Relaxed structures: Pnma Ba3GeO(010) on F-43m BN(110)

1 cell of Ba3GeO(010) on 6 of BN(110), with [001] along [001]; the film is strained by +1.0% and −3.8% in the plane and +1.3% along its normal. The learned potential PET-MAD placed the film on the substrate, for up to three pairs of terminations. DFT then relaxed up to 6 Å on each side of the interface, with the rest of the substrate held and the rest of the film rigid, and the same atoms of each slab alone.

The strained slab of Pnma Ba3GeO(010) alone (30 Ba, 10 Ge and 10 O atoms), relaxed in r2SCAN+rVV10:
50
Lattice="0 7.2211 0 -7.6592 0 0 0 0 40.32" pbc="T T F"
O -2.612 0.184 6.928
Ba -4.678 1.146 7.013
Ba -0.935 1.744 7.123
Ba -2.386 6.268 9.172
Ge -2.905 3.064 9.331
Ba -6.205 3.982 9.401
Ge -6.641 7.197 9.371
Ba -4.694 1.285 11.621
Ba -0.904 1.801 11.583
O -6.334 3.452 11.944
O -2.509 6.952 12.046
Ba -4.114 4.916 12.458
Ba -0.289 5.481 12.45
Ba -2.615 0.282 14.747
Ge -2.208 3.489 14.748
Ge -6.054 6.907 14.749
Ba -6.467 2.908 14.75
Ba -4.116 4.922 17.04
Ba -0.287 5.482 17.048
O -6.328 3.396 17.461
O -2.496 7.013 17.459
Ba -4.71 1.314 17.869
Ba -0.885 1.879 17.882
Ge -2.791 3.309 20.171
Ba -6.187 3.891 20.168
Ba -2.38 6.518 20.169
Ge -6.604 7.112 20.167
Ba -4.711 1.311 22.469
Ba -0.879 1.876 22.453
O -6.329 3.397 22.878
O -2.497 7.011 22.877
Ba -4.114 4.916 23.297
Ba -0.289 5.481 23.289
Ba -2.615 0.282 25.585
Ba -6.467 2.908 25.589
Ge -2.208 3.489 25.587
Ge -6.054 6.907 25.587
Ba -4.116 4.922 27.879
Ba -0.287 5.482 27.886
O -2.508 6.952 28.281
O -6.338 3.454 28.389
Ba -4.707 1.292 28.717
Ba -0.91 1.815 28.756
Ge -6.653 7.184 30.941
Ge -2.91 3.075 30.989
Ba -6.175 4.006 30.965
Ba -2.37 6.246 31.15
Ba -0.947 1.708 33.206
Ba -4.669 1.161 33.308
O -2.631 0.144 33.365
